Relaxed structures: Cu(111) on Bi2O3(−101) (bismite structure)

The metal film is strained to fit the substrate, and the learned potential PET-MAD placed it. DFT then relaxed the substrate's upper half and the film's two nearest planes, with the rest of the film rigid.

The substrate's slab alone (32 Bi and 48 O atoms), relaxed in r2SCAN+rVV10:
80
Lattice="7.4915 8.0783 0 -7.4915 8.0783 0 0 0 28.7109" pbc="T T F"
Bi 1.277 2.805 5.5
Bi 1.277 10.883 5.5
Bi -2.949 4.333 5.652
Bi -3.114 8.348 5.749
Bi 4.377 8.348 5.749
O -3.788 10.399 5.659
O 3.703 10.399 5.659
Bi -2.949 12.412 5.652
O 2.112 4.674 5.866
Bi 0.209 6.964 5.895
O 2.112 12.753 5.866
Bi 0.209 15.043 5.895
O -0.825 3.661 6.012
O -0.825 11.739 6.012
O -0.854 8.84 6.08
O 6.638 8.84 6.08
O -5.329 7.915 6.366
O 2.162 7.915 6.366
O -1.972 6.319 6.51
O 5.519 6.319 6.51
O 1.11 2.402 7.571
O 1.11 10.48 7.571
Bi -1.123 2.328 7.797
O -2.994 4.21 7.813
O -3.147 8.539 7.842
O 4.345 8.539 7.842
Bi -1.123 10.406 7.797
O -2.994 12.288 7.813
O 0.348 6.73 7.961
O 0.348 14.809 7.961
Bi 1.833 4.733 8.411
Bi 1.833 12.812 8.411
Bi -5.216 8.311 8.463
Bi 2.276 8.311 8.463
Bi -1.9 5.94 8.602
Bi -1.9 14.018 8.602
O -0.283 4.432 9.211
O -0.283 12.511 9.211
O -4.551 6.463 9.43
O 2.94 6.463 9.43
O 2.43 3.853 10.446
O 2.451 11.932 10.449
O -1.158 1.734 10.492
O -1.161 9.819 10.507
Bi -3.409 10.187 11.009
Bi 4.078 10.19 11.002
Bi 0.169 3.413 11.289
Bi -0.307 7.873 11.262
Bi 7.188 7.873 11.258
Bi 0.172 11.49 11.298
Bi -4.34 5.64 11.681
Bi 3.139 5.643 11.693
O -6.025 9.469 11.655
O 1.467 9.471 11.653
O -2.475 3.916 11.81
O -2.399 7.629 11.827
O 5.1 7.618 11.831
O -2.48 11.999 11.809
O 0.857 5.765 12.009
O 0.883 13.858 12.005
O -3.554 9.854 13.075
O 3.939 9.856 13.069
O -0.176 8.165 13.36
O 7.321 8.155 13.36
O 2.719 4.404 13.548
O 2.731 12.491 13.548
O -0.195 11.642 13.648
O -0.191 3.537 13.665
O -4.749 7.362 13.661
O 2.746 7.368 13.65
Bi 1.752 9.249 13.723
Bi -5.742 9.261 13.722
Bi -2.511 7.808 13.922
Bi 4.99 7.814 13.922
Bi -2.491 3.786 13.982
O -1.86 5.793 14.046
Bi -2.479 11.868 13.984
Bi 0.837 5.401 14.079
Bi 0.864 13.511 14.077
O -1.871 13.873 14.069

The substrate's slab alone (32 Bi and 48 O atoms), relaxed in r2SCAN+rVV10:
80
Lattice="7.4915 8.0783 0 -7.4915 8.0783 0 0 0 28.7109" pbc="T T F"
Bi 1.277 2.805 5.5
Bi 1.277 10.883 5.5
Bi -2.949 4.333 5.652
Bi -3.114 8.348 5.749
Bi 4.377 8.348 5.749
O -3.788 10.399 5.659
O 3.703 10.399 5.659
Bi -2.949 12.412 5.652
O 2.112 4.674 5.866
Bi 0.209 6.964 5.895
O 2.112 12.753 5.866
Bi 0.209 15.043 5.895
O -0.825 3.661 6.012
O -0.825 11.739 6.012
O -0.854 8.84 6.08
O 6.638 8.84 6.08
O -5.329 7.915 6.366
O 2.162 7.915 6.366
O -1.972 6.319 6.51
O 5.519 6.319 6.51
O 1.11 2.402 7.571
O 1.11 10.48 7.571
Bi -1.123 2.328 7.797
O -2.994 4.21 7.813
O -3.147 8.539 7.842
O 4.345 8.539 7.842
Bi -1.123 10.406 7.797
O -2.994 12.288 7.813
O 0.348 6.73 7.961
O 0.348 14.809 7.961
Bi 1.833 4.733 8.411
Bi 1.833 12.812 8.411
Bi -5.216 8.311 8.463
Bi 2.276 8.311 8.463
Bi -1.9 5.94 8.602
Bi -1.9 14.018 8.602
O -0.283 4.432 9.211
O -0.283 12.511 9.211
O -4.551 6.463 9.43
O 2.94 6.463 9.43
O -1.155 1.756 10.455
O 2.433 3.868 10.466
O -1.154 9.834 10.455
O 2.433 11.946 10.466
Bi -3.436 10.21 11
Bi 4.055 10.21 11
Bi -0.325 7.902 11.239
Bi 7.166 7.902 11.239
Bi 0.159 3.423 11.283
Bi 0.159 11.502 11.283
O -6.033 9.476 11.635
O 1.459 9.476 11.635
Bi -4.364 5.669 11.692
Bi 3.127 5.669 11.692
O -2.475 3.923 11.804
O -2.423 7.685 11.806
O 5.068 7.685 11.806
O -2.475 12.001 11.804
O 0.862 5.79 11.998
O 0.862 13.868 11.998
O -3.582 9.892 13.068
O 3.909 9.892 13.068
O -0.203 8.189 13.339
O 7.288 8.189 13.339
O 2.712 4.435 13.554
O -4.755 7.379 13.617
O 2.737 7.379 13.617
O 2.712 12.513 13.554
O -0.191 3.561 13.663
Bi -5.761 9.266 13.707
Bi 1.73 9.266 13.707
O -0.191 11.639 13.663
Bi -2.526 7.833 13.903
Bi 4.966 7.834 13.903
Bi -2.505 3.809 13.972
O -1.866 5.816 13.998
Bi -2.505 11.888 13.972
O -1.866 13.894 13.998
Bi 0.825 5.421 14.069
Bi 0.825 13.499 14.069

The strained film alone (92 Cu atoms), relaxed in r2SCAN+rVV10:
92
Lattice="7.4915 8.0783 0 -7.4915 8.0783 0 0 0 28.7109" pbc="T T F"
Cu 0.172 2.465 16.308
Cu 2.452 3.519 16.308
Cu -1.783 3.87 16.308
Cu 0.497 4.924 16.308
Cu -3.737 5.275 16.308
Cu 2.777 5.978 16.308
Cu -1.457 6.329 16.308
Cu -5.691 6.68 16.308
Cu 5.058 7.031 16.308
Cu 0.823 7.383 16.308
Cu -3.411 7.734 16.308
Cu 7.337 8.085 16.308
Cu 3.103 8.436 16.308
Cu -1.131 8.787 16.308
Cu -5.365 9.139 16.308
Cu 5.383 9.49 16.308
Cu 1.149 9.841 16.308
Cu -3.086 10.192 16.308
Cu 3.429 10.895 16.308
Cu -0.805 11.246 16.308
Cu 1.475 12.3 16.308
Cu -2.76 12.651 16.308
Cu -0.48 13.705 16.308
Cu 0.704 1.144 18.383
Cu -1.25 2.549 18.383
Cu 1.03 3.603 18.383
Cu -3.205 3.954 18.383
Cu 3.309 4.657 18.383
Cu -0.925 5.008 18.383
Cu 1.355 6.062 18.383
Cu -2.879 6.413 18.383
Cu 3.635 7.115 18.383
Cu -0.599 7.467 18.383
Cu -4.833 7.818 18.383
Cu 5.915 8.169 18.383
Cu 1.681 8.52 18.383
Cu -2.553 8.871 18.383
Cu 3.961 9.574 18.383
Cu -0.273 9.925 18.383
Cu -4.508 10.276 18.383
Cu 2.007 10.979 18.383
Cu -2.228 11.33 18.383
Cu 0.052 12.384 18.383
Cu 2.332 13.438 18.383
Cu -1.902 13.789 18.383
Cu 0.378 14.842 18.383
Cu -0.719 1.233 20.463
Cu 1.561 2.286 20.463
Cu -0.393 3.691 20.463
Cu 1.887 4.745 20.463
Cu -2.348 5.096 20.463
Cu 4.167 5.799 20.463
Cu -0.067 6.15 20.463
Cu -4.302 6.501 20.463
Cu 2.212 7.204 20.463
Cu -2.022 7.555 20.463
Cu -6.256 7.906 20.463
Cu 4.493 8.257 20.463
Cu 0.258 8.609 20.463
Cu -3.976 8.96 20.463
Cu 2.538 9.662 20.463
Cu -1.696 10.014 20.463
Cu 4.818 10.716 20.463
Cu 0.584 11.067 20.463
Cu -3.65 11.418 20.463
Cu 2.864 12.121 20.463
Cu -1.37 12.472 20.463
Cu 0.91 13.526 20.463
Cu -1.045 14.931 20.463
Cu 0.15 2.404 22.519
Cu 2.43 3.457 22.519
Cu -1.805 3.808 22.519
Cu 0.475 4.862 22.519
Cu -3.759 5.213 22.519
Cu 2.755 5.916 22.519
Cu -1.479 6.267 22.519
Cu -5.713 6.618 22.519
Cu 5.035 6.97 22.519
Cu 0.801 7.321 22.519
Cu -3.433 7.672 22.519
Cu 7.316 8.023 22.519
Cu 3.081 8.374 22.519
Cu -1.153 8.726 22.519
Cu -5.388 9.077 22.519
Cu 5.361 9.428 22.519
Cu 1.127 9.779 22.519
Cu -3.107 10.131 22.519
Cu 3.407 10.833 22.519
Cu -0.828 11.184 22.519
Cu 1.453 12.238 22.519
Cu -2.782 12.589 22.519
Cu -0.502 13.643 22.519
